Relaxed structures from a DFT study of the reaction SiH2Cl2* → SiHCl2* + H* on Si-terminated C54-TiSi2(111) precovered with 10.3 Cl per nm²

They can include metastable forms and reference structures, such as a clean host or a free molecule. Learned potentials proposed many of the starting structures, and made any amorphous part.

A slab (Cl14Si48Ti24), relaxed in rev-vdW-DF2 with the first 30 atoms held:
86
Lattice="11.8869 0 0 -3.2621 11.4608 0 0 0 25" pbc="T T F"
Si 0.07 2.651 6
Si 6.014 2.651 6
Si 2.945 6.471 6
Si 8.889 6.471 6
Si -0.123 10.292 6
Si 5.82 10.292 6
Si 3.042 1.896 6.934
Si 8.986 1.896 6.934
Si -0.026 5.716 6.934
Si 5.917 5.716 6.934
Si 2.849 9.536 6.934
Si 8.792 9.536 6.934
Ti 5.072 0.384 7.256
Ti 11.016 0.384 7.256
Ti 2.004 4.204 7.256
Ti 7.947 4.204 7.256
Ti -1.065 8.024 7.256
Ti 4.879 8.024 7.256
Ti -0.968 3.448 8.19
Ti 4.975 3.448 8.19
Ti 1.907 7.269 8.19
Ti 7.85 7.269 8.19
Ti -1.162 11.089 8.19
Ti 4.782 11.089 8.19
Si 1.062 1.936 8.512
Si 7.005 1.936 8.512
Si 3.937 5.757 8.512
Si 9.88 5.757 8.512
Si 0.868 9.577 8.512
Si 6.812 9.577 8.512
Si 9.943 1.208 9.416
Si 0.942 5.019 9.397
Si 3.775 8.803 9.434
Si -2.123 8.853 9.434
Si 3.944 1.259 9.453
Si 6.881 5 9.451
Si -0.189 7.268 9.648
Si 2.605 11.163 9.628
Si 2.93 3.503 9.691
Si 8.907 3.454 9.73
Si 5.791 7.26 9.695
Si 8.631 11.106 9.681
Si -0.03 2.664 10.562
Si 8.831 6.489 10.649
Si -0.215 10.326 10.563
Si 6.034 2.752 10.727
Si 2.87 6.478 10.685
Si 5.866 10.369 10.703
Ti 7.72 8.726 10.944
Ti -1.041 4.967 10.984
Ti 4.861 5.031 11.113
Ti 1.811 8.794 11.122
Ti 2.005 1.181 11.218
Ti 8.065 1.222 11.17
Si 3.718 10.437 11.693
Ti 1.816 4.176 11.851
Si 0.77 6.501 11.91
Ti -1.256 7.946 11.947
Ti 4.719 8.011 11.863
Ti 4.88 0.382 12.02
Ti 10.938 0.4 11.957
Si 3.993 2.798 12.037
Ti 7.984 4.189 11.962
Si 6.828 6.375 11.984
Si -2.355 10.205 12.077
Si 10.063 2.773 12.25
Si 0.195 9.687 12.94
Si 0.42 2.452 13.139
Si 6.762 1.735 13.219
Si 9.676 5.506 13.346
Cl 6.751 8.135 13.307
Cl 2.861 0.438 13.53
Cl 2.983 8.241 13.454
Si 8.994 0.637 13.691
Si 4.251 5.046 13.734
Cl 8.534 10.725 14.045
Cl 1.987 5.341 14.063
Cl 7.048 3.594 14.248
Cl 9.631 7.573 14.152
Cl 5.734 0.393 14.585
Cl 5.199 10.302 14.666
Cl 4.027 3.244 14.908
Cl -1.294 4.833 15.105
Cl 0.777 2.233 15.202
Cl 4.97 6.246 15.32
Cl 9.365 1.725 15.435
